Relaxed structures from a DFT study of these cases:
- Mo(CO)6 adsorbed on a full inhibitor layer of (dimethylamino)dimethyl(octyl)silane (bound by SiMe2(nOct)(NMe2) + H* → SiC10H23* + C2H7N; 2.7 per nm²) on amorphous Al2O3 with 7.2 OH per nm²
- the reaction Mo(CO)6 → Mo(CO)5* + CO at a full inhibitor layer of (dimethylamino)dimethyl(octyl)silane (bound by SiMe2(nOct)(NMe2) + H* → SiC10H23* + C2H7N; 2.7 per nm²) on amorphous Al2O3 with 7.2 OH per nm²
- Mo(CO)6 adsorbed on a full inhibitor layer of (dimethylamino)dimethyl(octyl)silane (bound by SiMe2(nOct)(NMe2) + H* → SiC10H23* + C2H7N; 2.7 per nm²), less one molecule per cell, on amorphous Al2O3 with 7.2 OH per nm²
- the reaction Mo(CO)6 → Mo(CO)5* + CO at a full inhibitor layer of (dimethylamino)dimethyl(octyl)silane (bound by SiMe2(nOct)(NMe2) + H* → SiC10H23* + C2H7N; 2.7 per nm²), less one molecule per cell, on amorphous Al2O3 with 7.2 OH per nm²

They can include metastable forms and reference structures, such as a clean host or a free molecule. Learned potentials proposed many of the starting structures, and made any amorphous part.

A slab (Al36C26H58MoO67Si2), relaxed in r2SCAN+rVV10 with the first 52 atoms held:
190
Lattice="10.3634 0 0 -0.0736 10.699 0 0 0 32.5" pbc="T T F"
H 0.559 4.656 6
H 9.607 0.713 6.199
H 5.632 10.403 6.731
O 0.467 5.129 6.829
O 9.748 10.666 6.761
H 9.216 6.821 7.071
O 5.081 10.394 7.52
H 5.85 3.325 7.611
H 1.074 0.032 7.696
O 8.667 6.339 7.703
O 9.895 2.857 7.856
O 7.309 9.059 7.923
O 7.394 1.112 8.008
O 5.21 2.731 8.013
O 2.407 3.369 8.13
Al 9.449 4.684 8.081
Al 1.776 5.05 8.104
O 2.843 6.349 8.106
Al 8.641 10.293 8.097
O 1.708 0.529 8.281
Al 1.059 2.227 8.485
Al 5.694 1.061 8.626
O 7.882 4.029 8.639
O 9.609 8.793 8.656
Al 8.473 2.212 8.85
Al 5.698 9.097 8.78
Al 8.071 7.672 8.858
O 3.776 9.044 9.201
Al 3.864 3.176 9.336
O 0.419 4.942 9.326
O 9.387 0.712 9.424
Al 3.141 7.388 9.432
O 4.031 1.361 9.509
O 6.329 7.542 9.528
Al 2.936 10.63 9.5
O 5.972 10.427 9.972
Al 6.879 4.149 10.114
O 0.801 2.328 10.245
O 5.134 4.168 10.174
Al 10.305 8.272 10.16
O 1.593 7.613 10.329
O 9.011 7.104 10.36
O 7.605 2.534 10.503
O 2.728 4.054 10.619
Al 0.226 0.58 10.739
O 4.096 6.629 10.674
Al 0.954 4.024 10.781
O 1.936 10.629 10.955
O 7.274 5.504 11.122
Al 5.875 6.843 11.183
O 9.971 9.604 11.252
Al 4.009 4.947 11.604
Al 5.887 10.121 11.64
Al 8.889 5.932 11.702
O 10.054 4.549 11.953
Al 8.015 1.817 12.089
Al 1.991 7.273 12.088
O 9.742 1.324 12.209
O 6.377 8.451 12.19
O 4.388 10.531 12.499
O 6.884 0.555 12.579
O 2.471 5.65 12.56
O 5.236 5.969 12.618
O 0.274 7.434 12.681
Al 2.55 10.391 12.695
O 4.524 3.561 12.754
Al 10.088 9.131 12.898
O 2.734 8.536 13.077
O 7.637 3.122 13.183
O 2.303 1.423 13.315
O 8.613 5.932 13.513
O 0.874 10.223 13.542
Al 0.392 1.203 13.71
Al 3.493 2.584 13.806
Al 6.014 3.335 13.779
Al 9.671 4.366 13.811
Al 7.066 8.51 13.87
Al 5.348 0.241 14.035
O 8.816 8.627 13.972
O 0.293 2.913 14.339
Al 2.264 5.357 14.306
Al 5.13 6.14 14.322
O 5.067 1.914 14.495
O 0.546 5.513 14.536
Al 9.967 7.046 14.469
H 1.24 3.249 14.652
O 2.619 3.734 14.761
O 6.49 7.149 14.797
O 6.61 9.992 14.788
O 9.384 0.918 14.916
O 6.047 4.715 14.909
O 3.492 6.571 14.851
O 3.861 10.007 14.902
Al 2.85 8.328 14.957
Al 7.639 5.631 15.1
O 1.001 8.037 15.218
O 8.651 4.141 15.347
Al 8.035 10.656 15.664
Al 9.166 2.512 15.846
O 8.854 6.748 15.944
H 3.817 10.168 15.857
H 0.889 8.201 16.164
O 7.603 1.568 16.367
H 8.57 7.594 16.351
O 3.032 8.512 16.723
O 8.457 9.406 16.794
H 6.954 1.8 17.033
O 10.178 2.489 17.207
H 4.26 5.97 17.15
H 5.782 6.841 17.248
H 2.731 3.699 17.256
H 1.588 5.041 17.293
H 5.833 9.685 17.537
H 8.845 9.625 17.643
H 5.322 3.971 17.814
C 4.874 6.59 17.815
C 2.007 4.22 17.886
H 6.894 4.688 18.13
Si 3.911 8.192 18.053
H 9.167 5.611 18.327
C 5.119 9.6 18.362
Si 0.649 3.073 18.465
H 4.599 10.557 18.487
C 5.932 4.436 18.6
H 2.098 1.075 18.73
H 2.537 4.658 18.735
C 5.252 5.739 19.028
H 0.309 5.963 19.129
H 8.19 7.931 19.214
C 9.691 5.499 19.284
H 5.703 9.426 19.272
C 1.401 1.623 19.373
H 6.845 2.634 19.353
H 2.085 7.232 19.448
H 4.376 2.264 19.462
C 2.782 8.07 19.536
H 8.898 3.516 19.628
C 9.871 4.018 19.621
H 4.351 5.509 19.608
H 2.197 8.988 19.647
H 0.625 0.921 19.691
C 6.174 3.426 19.718
H 5.915 6.293 19.705
H 9.848 8.143 19.768
C 8.857 7.775 20.073
H 1.946 1.942 20.264
C 4.92 2.76 20.276
H 7.907 10.484 20.325
C 8.972 6.285 20.373
H 6.72 3.909 20.538
H 3.36 7.931 20.456
H 10.253 3.925 20.644
H 7.979 5.859 20.555
H 4.236 3.515 20.678
H 9.599 10.27 20.739
H 5.934 0.99 20.952
C 8.58 10.093 21.101
H 3.512 0.5 21.227
O 2.089 4.984 21.274
H 9.526 6.159 21.313
C 8.382 8.592 21.268
C 5.26 1.751 21.366
H 8.282 2.127 21.467
H 7.332 8.367 21.49
C 4.058 1.059 21.995
H 9.911 1.731 22.001
H 5.832 2.258 22.154
C 2.058 5.682 22.177
H 8.946 8.268 22.153
O 1.24 9.503 22.197
C 8.852 1.639 22.259
C 8.459 0.175 22.395
H 3.36 1.815 22.374
H 7.418 0.092 22.724
C 1.566 8.556 22.745
H 5.038 10.023 22.749
O 5.206 7.31 23.024
C 4.466 0.122 23.123
H 8.68 2.194 23.184
H 8.99 10.405 23.181
C 4.111 7.196 23.328
H 3.528 10.358 23.601
Mo 2.141 6.898 23.821
H 5.022 0.658 23.897
C 0.164 6.524 24.259
O 9.436 6.296 24.499
C 2.676 5.275 24.956
C 2.348 8.105 25.475
O 2.971 4.372 25.59
O 2.488 8.78 26.384

A slab (Al36C26H58MoO67Si2), relaxed in r2SCAN+rVV10 with the first 52 atoms held:
190
Lattice="10.3634 0 0 -0.0736 10.699 0 0 0 32.5" pbc="T T F"
H 0.559 4.656 6
H 9.607 0.713 6.199
H 5.632 10.403 6.731
O 0.467 5.129 6.829
O 9.748 10.666 6.761
H 9.216 6.821 7.071
O 5.081 10.394 7.52
H 5.85 3.325 7.611
H 1.074 0.032 7.696
O 8.667 6.339 7.703
O 9.895 2.857 7.856
O 7.309 9.059 7.923
O 7.394 1.112 8.008
O 5.21 2.731 8.013
O 2.407 3.369 8.13
Al 9.449 4.684 8.081
Al 1.776 5.05 8.104
O 2.843 6.349 8.106
Al 8.641 10.293 8.097
O 1.708 0.529 8.281
Al 1.059 2.227 8.485
Al 5.694 1.061 8.626
O 7.882 4.029 8.639
O 9.609 8.793 8.656
Al 8.473 2.212 8.85
Al 5.698 9.097 8.78
Al 8.071 7.672 8.858
O 3.776 9.044 9.201
Al 3.864 3.176 9.336
O 0.419 4.942 9.326
O 9.387 0.712 9.424
Al 3.141 7.388 9.432
O 4.031 1.361 9.509
O 6.329 7.542 9.528
Al 2.936 10.63 9.5
O 5.972 10.427 9.972
Al 6.879 4.149 10.114
O 0.801 2.328 10.245
O 5.134 4.168 10.174
Al 10.305 8.272 10.16
O 1.593 7.613 10.329
O 9.011 7.104 10.36
O 7.605 2.534 10.503
O 2.728 4.054 10.619
Al 0.226 0.58 10.739
O 4.096 6.629 10.674
Al 0.954 4.024 10.781
O 1.936 10.629 10.955
O 7.274 5.504 11.122
Al 5.875 6.843 11.183
O 9.971 9.604 11.252
Al 4.009 4.947 11.604
Al 5.885 10.124 11.643
Al 8.889 5.929 11.699
O 10.054 4.545 11.953
Al 8.017 1.815 12.087
Al 1.994 7.275 12.089
O 9.745 1.325 12.217
O 6.374 8.451 12.186
O 4.388 10.529 12.512
O 6.892 0.551 12.575
O 2.467 5.647 12.555
O 5.235 5.966 12.613
O 0.276 7.438 12.681
Al 2.547 10.391 12.696
O 4.52 3.559 12.757
Al 10.089 9.134 12.898
O 2.732 8.539 13.082
O 7.637 3.118 13.181
O 2.306 1.423 13.324
O 8.616 5.935 13.507
O 0.873 10.227 13.544
Al 0.396 1.208 13.722
Al 3.494 2.585 13.817
Al 6.014 3.33 13.776
Al 9.673 4.363 13.812
Al 7.066 8.511 13.863
O 8.816 8.636 13.972
Al 5.339 0.232 14.052
Al 2.265 5.353 14.301
Al 5.13 6.138 14.316
O 0.3 2.916 14.356
O 5.067 1.911 14.499
O 0.547 5.514 14.533
Al 9.971 7.048 14.463
H 1.246 3.252 14.666
O 2.627 3.736 14.777
O 3.49 6.569 14.834
O 6.49 7.15 14.787
O 6.613 9.989 14.785
O 9.403 0.926 14.949
O 6.05 4.715 14.896
O 3.867 9.99 14.93
Al 2.85 8.319 14.967
Al 7.637 5.635 15.086
O 0.999 8.041 15.22
O 8.645 4.143 15.338
Al 8.041 10.647 15.659
Al 9.14 2.516 15.87
O 8.855 6.751 15.932
H 3.843 10.131 15.889
H 0.875 8.214 16.163
O 7.576 1.555 16.347
H 8.577 7.597 16.344
O 3.042 8.455 16.738
O 8.492 9.399 16.782
H 6.916 1.788 17.003
H 4.173 5.862 17.029
H 1.529 5.239 17.13
H 5.74 6.648 17.135
O 10.058 2.572 17.308
H 5.916 9.444 17.421
H 2.48 3.79 17.47
H 5.041 3.748 17.582
C 4.831 6.414 17.708
H 8.751 9.619 17.678
H 6.676 4.332 17.818
H 8.782 5.189 17.822
C 1.758 4.49 17.895
Si 3.954 8.056 18.029
C 5.732 4.14 18.34
C 5.245 9.396 18.284
Si 0.195 3.623 18.445
H 4.783 10.378 18.431
H 2.234 5.007 18.731
H 0.159 6.665 18.712
C 9.249 4.934 18.778
C 5.189 5.474 18.858
H 8.219 7.581 18.869
H 4.185 1.922 19.023
H 6.643 2.312 19.084
H 5.868 9.194 19.162
C 5.943 3.09 19.428
H 8.466 4.511 19.416
C 9.804 6.212 19.405
H 4.303 5.292 19.472
H 5.936 5.93 19.521
H 2.182 7.127 19.518
C 2.909 7.939 19.571
H 2.357 8.866 19.746
C 8.764 7.268 19.77
H 10.177 8.898 19.805
H 1.285 1.899 19.865
C 4.658 2.41 19.887
C 0.529 2.673 20.02
H 8.131 10.179 20.085
H 3.936 3.157 20.234
H 6.441 3.552 20.291
H 0.013 5.97 20.311
H 9.977 2.184 20.365
H 8.014 6.829 20.44
H 3.537 7.761 20.449
H 3.176 0.202 20.506
C 9.411 8.463 20.461
H 5.657 0.662 20.636
H 0.878 3.327 20.824
C 8.46 9.561 20.933
C 4.902 1.38 20.98
H 9.963 8.087 21.332
H 7.551 9.111 21.349
C 3.65 0.622 21.4
H 10.123 0.155 21.596
H 8.044 1.545 21.697
H 2.922 1.322 21.826
H 5.344 1.874 21.854
O 8.392 4.541 22.009
O 3.699 5.201 22.002
H 4.587 9.494 21.966
C 9.114 10.44 21.993
C 3.873 10.205 22.392
C 8.318 0.874 22.521
C 7.542 4.762 22.738
C 4.579 5.206 22.729
H 2.969 9.652 22.658
H 9.404 9.801 22.837
H 7.378 0.461 22.903
H 9.939 2.125 23.232
H 4.313 10.599 23.311
C 9.029 1.658 23.617
O 6.65 8.314 23.725
C 6.442 7.199 23.85
H 8.401 2.448 24.033
Mo 6.088 5.193 24.128
H 9.314 0.998 24.44
C 5.735 3.196 24.457
O 5.529 2.093 24.667
C 7.545 5.148 25.574
C 4.696 5.657 25.563
O 8.352 5.115 26.38
O 3.928 5.919 26.366

A slab (Al36C26H58MoO67Si2), relaxed in r2SCAN+rVV10 with the first 52 atoms held:
190
Lattice="10.3634 0 0 -0.0736 10.699 0 0 0 32.5" pbc="T T F"
H 0.559 4.656 6
H 9.607 0.713 6.199
H 5.632 10.403 6.731
O 0.467 5.129 6.829
O 9.748 10.666 6.761
H 9.216 6.821 7.071
O 5.081 10.394 7.52
H 5.85 3.325 7.611
H 1.074 0.032 7.696
O 8.667 6.339 7.703
O 9.895 2.857 7.856
O 7.309 9.059 7.923
O 7.394 1.112 8.008
O 5.21 2.731 8.013
O 2.407 3.369 8.13
Al 9.449 4.684 8.081
Al 1.776 5.05 8.104
O 2.843 6.349 8.106
Al 8.641 10.293 8.097
O 1.708 0.529 8.281
Al 1.059 2.227 8.485
Al 5.694 1.061 8.626
O 7.882 4.029 8.639
O 9.609 8.793 8.656
Al 8.473 2.212 8.85
Al 5.698 9.097 8.78
Al 8.071 7.672 8.858
O 3.776 9.044 9.201
Al 3.864 3.176 9.336
O 0.419 4.942 9.326
O 9.387 0.712 9.424
Al 3.141 7.388 9.432
O 4.031 1.361 9.509
O 6.329 7.542 9.528
Al 2.936 10.63 9.5
O 5.972 10.427 9.972
Al 6.879 4.149 10.114
O 0.801 2.328 10.245
O 5.134 4.168 10.174
Al 10.305 8.272 10.16
O 1.593 7.613 10.329
O 9.011 7.104 10.36
O 7.605 2.534 10.503
O 2.728 4.054 10.619
Al 0.226 0.58 10.739
O 4.096 6.629 10.674
Al 0.954 4.024 10.781
O 1.936 10.629 10.955
O 7.274 5.504 11.122
Al 5.875 6.843 11.183
O 9.971 9.604 11.252
Al 4.009 4.947 11.604
Al 5.884 10.122 11.64
Al 8.89 5.931 11.7
O 10.053 4.546 11.952
Al 8.013 1.818 12.089
Al 1.992 7.271 12.087
O 9.742 1.328 12.207
O 6.373 8.452 12.188
O 4.387 10.529 12.503
O 6.881 0.556 12.579
O 2.473 5.648 12.565
O 5.236 5.969 12.617
O 0.273 7.428 12.673
Al 2.551 10.393 12.694
O 4.515 3.566 12.768
Al 10.092 9.127 12.897
O 2.731 8.536 13.076
O 7.632 3.121 13.184
O 2.306 1.426 13.325
O 8.611 5.925 13.511
O 0.875 10.224 13.538
Al 0.395 1.205 13.707
Al 3.489 2.591 13.829
Al 6.011 3.335 13.786
Al 9.67 4.363 13.811
Al 7.067 8.512 13.865
Al 5.349 0.24 14.038
O 8.815 8.618 13.959
O 0.296 2.913 14.341
Al 2.264 5.357 14.311
Al 5.129 6.142 14.321
O 5.065 1.912 14.502
O 0.544 5.511 14.533
Al 9.961 7.04 14.46
H 1.237 3.251 14.668
O 2.618 3.74 14.793
O 6.491 7.15 14.79
O 6.618 9.995 14.787
O 9.386 0.92 14.907
O 6.046 4.717 14.913
O 3.492 6.574 14.857
O 3.866 9.993 14.911
Al 2.836 8.328 14.955
Al 7.639 5.626 15.099
O 0.987 8.036 15.203
O 8.653 4.135 15.348
Al 8.042 10.66 15.663
Al 9.182 2.511 15.847
O 8.851 6.744 15.938
H 3.818 10.177 15.861
H 0.891 8.17 16.156
H 8.57 7.597 16.333
O 7.629 1.565 16.391
O 2.963 8.5 16.73
O 8.474 9.4 16.774
H 7.045 1.762 17.128
H 5.765 6.902 17.112
O 10.226 2.502 17.184
H 4.284 5.97 17.255
H 5.815 9.679 17.263
H 2.922 2.343 17.445
H 8.956 9.595 17.58
H 2.574 4.017 17.847
C 4.932 6.675 17.791
H 5.415 4.116 17.998
Si 3.939 8.26 18.009
C 5.137 9.699 18.121
H 4.612 10.66 18.139
C 2.491 2.991 18.215
H 9.538 5.071 18.227
H 7.045 4.7 18.309
H 1.163 0.07 18.551
Si 0.715 2.504 18.554
H 8.595 7.319 18.571
H 5.793 1.929 18.809
C 6.044 4.601 18.756
H 0.757 5.48 18.831
C 5.454 5.981 19.048
H 10.211 7.859 18.999
H 5.758 9.645 19.019
H 3.106 2.903 19.115
C 10.133 5.117 19.147
C 0.713 0.77 19.264
H 7.479 2.2 19.273
C 9.266 7.487 19.421
H 10.055 0.433 19.466
C 6.444 2.25 19.636
H 6.193 6.608 19.563
H 2.235 7.326 19.569
C 2.936 8.165 19.586
C 10.263 3.71 19.741
H 4.624 5.851 19.748
H 2.358 9.08 19.742
H 8.462 9.46 19.733
H 9.263 3.328 19.988
C 6.102 3.694 19.979
C 9.522 6.142 20.096
H 1.272 0.697 20.201
H 4.247 0.73 20.268
C 8.664 8.558 20.327
H 6.722 0.312 20.53
H 5.12 3.72 20.464
H 8.573 5.756 20.494
H 3.588 8.036 20.456
H 0.446 3.744 20.69
H 6.821 4.079 20.714
H 7.686 8.224 20.69
C 6.261 1.27 20.793
O 2.609 4.895 20.934
H 10.186 6.269 20.96
C 4.804 1.015 21.168
H 0.197 9.143 21.164
H 4.338 1.936 21.534
C 9.539 8.945 21.515
H 9.01 0.306 21.562
H 6.808 1.632 21.672
H 5.024 9.683 21.858
C 3.058 5.149 21.953
H 9.614 8.104 22.213
C 4.589 10.621 22.218
C 9.017 10.166 22.262
O 6.36 7.05 22.477
H 3.542 10.43 22.463
H 7.997 9.967 22.611
C 5.437 6.552 22.93
H 0.623 0.099 23.098
H 5.182 0.193 23.141
C 9.898 10.572 23.435
O 2.15 8.357 23.643
C 2.747 7.388 23.703
Mo 3.817 5.634 23.791
H 9.582 0.756 23.943
O 5.536 2.942 23.9
C 4.909 3.895 23.861
H 9.974 9.767 24.17
C 2.222 4.681 24.673
O 1.338 4.147 25.156
C 4.525 6.162 25.649
O 4.911 6.459 26.681

A slab (Al36C20H58O61Si2), relaxed in r2SCAN+rVV10 with the first 52 atoms held:
177
Lattice="10.3634 0 0 -0.0736 10.699 0 0 0 32.5" pbc="T T F"
H 0.559 4.656 6
H 9.607 0.713 6.199
H 5.632 10.403 6.731
O 0.467 5.129 6.829
O 9.748 10.666 6.761
H 9.216 6.821 7.071
O 5.081 10.394 7.52
H 5.85 3.325 7.611
H 1.074 0.032 7.696
O 8.667 6.339 7.703
O 9.895 2.857 7.856
O 7.309 9.059 7.923
O 7.394 1.112 8.008
O 5.21 2.731 8.013
O 2.407 3.369 8.13
Al 9.449 4.684 8.081
Al 1.776 5.05 8.104
O 2.843 6.349 8.106
Al 8.641 10.293 8.097
O 1.708 0.529 8.281
Al 1.059 2.227 8.485
Al 5.694 1.061 8.626
O 7.882 4.029 8.639
O 9.609 8.793 8.656
Al 8.473 2.212 8.85
Al 5.698 9.097 8.78
Al 8.071 7.672 8.858
O 3.776 9.044 9.201
Al 3.864 3.176 9.336
O 0.419 4.942 9.326
O 9.387 0.712 9.424
Al 3.141 7.388 9.432
O 4.031 1.361 9.509
O 6.329 7.542 9.528
Al 2.936 10.63 9.5
O 5.972 10.427 9.972
Al 6.879 4.149 10.114
O 0.801 2.328 10.245
O 5.134 4.168 10.174
Al 10.305 8.272 10.16
O 1.593 7.613 10.329
O 9.011 7.104 10.36
O 7.605 2.534 10.503
O 2.728 4.054 10.619
Al 0.226 0.58 10.739
O 4.096 6.629 10.674
Al 0.954 4.024 10.781
O 1.936 10.629 10.955
O 7.274 5.504 11.122
Al 5.875 6.843 11.183
O 9.971 9.604 11.252
Al 4.009 4.947 11.604
Al 5.885 10.121 11.64
Al 8.89 5.932 11.702
O 10.053 4.545 11.952
Al 8.013 1.818 12.089
Al 1.99 7.27 12.086
O 9.742 1.329 12.207
O 6.375 8.451 12.189
O 4.388 10.53 12.501
O 6.882 0.555 12.579
O 2.472 5.648 12.563
O 5.235 5.97 12.618
O 0.269 7.427 12.671
Al 2.552 10.393 12.693
O 4.516 3.566 12.767
Al 10.092 9.126 12.897
O 2.73 8.536 13.073
O 7.631 3.121 13.184
O 2.306 1.426 13.326
O 8.609 5.926 13.513
O 0.877 10.224 13.535
Al 0.396 1.204 13.705
Al 3.489 2.592 13.828
Al 6.011 3.335 13.786
Al 9.669 4.363 13.81
Al 7.066 8.51 13.869
Al 5.352 0.24 14.036
O 8.815 8.619 13.962
O 0.295 2.912 14.341
Al 2.262 5.359 14.309
Al 5.129 6.143 14.322
O 5.065 1.912 14.501
O 0.543 5.511 14.532
Al 9.957 7.039 14.461
H 1.236 3.251 14.666
O 2.618 3.741 14.79
O 6.49 7.15 14.795
O 6.619 9.994 14.789
O 9.391 0.915 14.906
O 6.044 4.717 14.914
O 3.489 6.577 14.855
O 3.868 9.994 14.906
Al 2.832 8.332 14.95
Al 7.638 5.624 15.103
O 0.982 8.037 15.196
O 8.652 4.132 15.347
Al 8.046 10.656 15.664
Al 9.184 2.507 15.843
O 8.852 6.74 15.943
H 3.815 10.175 15.856
H 0.883 8.189 16.146
H 8.572 7.588 16.348
O 7.631 1.564 16.381
O 2.949 8.518 16.722
O 8.475 9.403 16.786
H 7.061 1.765 17.128
O 10.221 2.505 17.187
H 4.254 5.985 17.188
H 5.757 6.892 17.184
H 2.957 2.198 17.315
H 5.791 9.678 17.297
H 8.943 9.608 17.598
H 2.673 3.875 17.743
C 4.874 6.657 17.795
H 5.407 4.069 17.959
Si 3.901 8.253 18.013
C 2.565 2.849 18.103
C 5.116 9.676 18.158
H 4.598 10.64 18.208
H 6.98 4.785 18.279
H 9.391 4.865 18.316
Si 0.782 2.438 18.506
H 1.028 10.681 18.469
H 0.648 5.436 18.587
C 5.995 4.587 18.728
H 8.435 7.178 18.701
H 5.964 1.884 18.77
H 10.072 7.781 18.903
H 3.201 2.731 18.987
H 7.638 2.355 19.122
C 10.134 5.023 19.105
C 5.298 5.905 19.052
H 5.74 9.592 19.052
C 0.705 0.699 19.196
H 10.032 0.421 19.414
H 2.143 7.346 19.521
C 9.21 7.374 19.452
C 6.631 2.277 19.554
C 2.874 8.158 19.569
H 4.41 5.683 19.658
H 5.948 6.525 19.683
H 2.327 9.089 19.733
C 0.128 3.681 19.753
C 6.143 3.668 19.932
H 8.412 9.325 19.889
H 1.275 0.584 20.123
C 9.618 6.055 20.1
H 9.603 3.269 20.25
H 7.109 0.343 20.352
H 4.583 0.733 20.433
H 5.168 3.59 20.423
H 3.503 7.984 20.447
C 8.708 8.423 20.441
H 0.869 3.835 20.548
H 8.756 5.639 20.638
C 6.647 1.273 20.702
H 6.825 4.109 20.669
H 0.027 6.232 20.855
H 7.792 8.062 20.929
H 0.333 8.999 21.019
C 5.266 0.942 21.265
H 7.293 1.644 21.507
C 9.732 8.806 21.505
H 9.298 0.186 21.666
H 5.609 9.558 21.695
H 4.855 1.809 21.79
H 9.899 7.959 22.179
C 5.223 10.445 22.206
C 9.338 10.022 22.33
H 4.229 10.204 22.587
H 8.352 9.855 22.779
H 0.978 10.53 22.976
H 5.872 10.637 23.064
C -0.007 10.344 23.413
H 10.147 0.53 23.986
H 0.097 9.512 24.113

A slab (Al36C20H58O61Si2), relaxed in r2SCAN+rVV10 with the first 52 atoms held:
177
Lattice="10.3634 0 0 -0.0736 10.699 0 0 0 32.5" pbc="T T F"
H 0.559 4.656 6
H 9.607 0.713 6.199
H 5.632 10.403 6.731
O 0.467 5.129 6.829
O 9.748 10.666 6.761
H 9.216 6.821 7.071
O 5.081 10.394 7.52
H 5.85 3.325 7.611
H 1.074 0.032 7.696
O 8.667 6.339 7.703
O 9.895 2.857 7.856
O 7.309 9.059 7.923
O 7.394 1.112 8.008
O 5.21 2.731 8.013
O 2.407 3.369 8.13
Al 9.449 4.684 8.081
Al 1.776 5.05 8.104
O 2.843 6.349 8.106
Al 8.641 10.293 8.097
O 1.708 0.529 8.281
Al 1.059 2.227 8.485
Al 5.694 1.061 8.626
O 7.882 4.029 8.639
O 9.609 8.793 8.656
Al 8.473 2.212 8.85
Al 5.698 9.097 8.78
Al 8.071 7.672 8.858
O 3.776 9.044 9.201
Al 3.864 3.176 9.336
O 0.419 4.942 9.326
O 9.387 0.712 9.424
Al 3.141 7.388 9.432
O 4.031 1.361 9.509
O 6.329 7.542 9.528
Al 2.936 10.63 9.5
O 5.972 10.427 9.972
Al 6.879 4.149 10.114
O 0.801 2.328 10.245
O 5.134 4.168 10.174
Al 10.305 8.272 10.16
O 1.593 7.613 10.329
O 9.011 7.104 10.36
O 7.605 2.534 10.503
O 2.728 4.054 10.619
Al 0.226 0.58 10.739
O 4.096 6.629 10.674
Al 0.954 4.024 10.781
O 1.936 10.629 10.955
O 7.274 5.504 11.122
Al 5.875 6.843 11.183
O 9.971 9.604 11.252
Al 4.009 4.947 11.604
Al 5.885 10.121 11.641
Al 8.888 5.933 11.701
O 10.054 4.55 11.953
Al 8.014 1.816 12.088
Al 1.992 7.275 12.09
O 9.741 1.324 12.209
O 6.377 8.451 12.191
O 4.387 10.529 12.505
O 6.885 0.553 12.578
O 2.47 5.65 12.558
O 5.236 5.968 12.617
O 0.275 7.436 12.683
Al 2.549 10.389 12.695
O 4.523 3.56 12.754
Al 10.087 9.131 12.899
O 2.735 8.535 13.083
O 7.634 3.12 13.18
O 2.305 1.42 13.319
O 8.615 5.936 13.512
O 0.874 10.223 13.541
Al 0.394 1.204 13.71
Al 3.494 2.583 13.807
Al 6.013 3.335 13.778
Al 9.673 4.37 13.81
Al 7.067 8.513 13.871
Al 5.348 0.238 14.041
O 8.817 8.632 13.976
O 0.295 2.915 14.332
Al 2.265 5.356 14.302
Al 5.131 6.14 14.321
O 5.067 1.913 14.498
O 0.548 5.515 14.538
Al 9.969 7.048 14.472
H 1.243 3.251 14.647
O 2.619 3.733 14.759
O 6.49 7.151 14.795
O 6.615 9.995 14.791
O 9.393 0.921 14.922
O 6.047 4.716 14.907
O 3.493 6.566 14.851
O 3.87 9.996 14.917
Al 2.853 8.322 14.966
Al 7.639 5.632 15.099
O 1.002 8.041 15.223
O 8.649 4.141 15.339
Al 8.045 10.652 15.666
Al 9.169 2.519 15.845
O 8.854 6.746 15.945
H 3.841 10.148 15.874
H 0.885 8.204 16.168
O 7.617 1.563 16.38
H 8.574 7.592 16.355
O 3.04 8.483 16.734
O 8.479 9.399 16.788
H 6.961 1.799 17.037
O 10.183 2.542 17.201
H 4.241 5.904 17.171
H 5.752 6.796 17.183
H 2.908 3.467 17.258
H 1.863 4.879 17.365
H 5.875 9.563 17.493
H 5.453 3.969 17.73
H 8.807 9.609 17.665
C 4.878 6.538 17.799
C 2.213 3.998 17.912
H 7.002 4.719 18.064
Si 3.925 8.145 18.058
C 5.169 9.529 18.329
Si 0.768 2.94 18.445
H 9.173 5.31 18.357
H 4.682 10.506 18.424
H 2.055 0.82 18.514
C 6.051 4.427 18.53
H 2.764 4.35 18.788
H 0.355 5.873 18.927
C 5.338 5.701 18.994
C 1.391 1.35 19.205
H 4.593 2.17 19.194
H 7.064 2.663 19.241
C 9.81 5.348 19.248
H 8.258 7.753 19.165
H 5.759 9.37 19.238
H 0.549 0.689 19.423
H 2.121 7.173 19.463
C 6.322 3.384 19.614
H 4.473 5.438 19.612
H 6.011 6.276 19.642
C 2.808 8.019 19.552
C 10.169 3.933 19.708
H 9.924 8.041 19.656
H 2.209 8.928 19.666
H 9.257 3.392 19.982
C 8.96 7.643 20.003
H 1.937 1.515 20.135
C 5.089 2.607 20.071
H 8.184 10.378 20.241
C 9.147 6.17 20.345
H 4.356 3.288 20.519
H 6.796 3.862 20.48
H 3.384 7.884 20.472
H 3.757 0.24 20.597
H 6.187 0.844 20.619
H 0.401 3.995 20.63
H 8.184 5.722 20.618
H 9.817 10.093 20.82
C 5.429 1.502 21.065
C 8.76 9.954 21.076
H 9.773 6.106 21.244
C 8.492 8.461 21.204
H 8.349 1.986 21.441
H 7.426 8.281 21.392
C 4.233 0.661 21.488
H 3.483 1.308 21.957
H 9.972 1.622 22.012
H 5.9 1.942 21.953
H 5.243 9.548 21.974
H 9.018 8.099 22.095
C 8.91 1.503 22.242
C 8.537 0.033 22.352
C 4.526 10.23 22.439
H 7.403 10.632 22.603
H 3.649 9.646 22.723
H 8.703 2.046 23.166
H 9.016 10.271 23.178
H 4.984 10.613 23.355
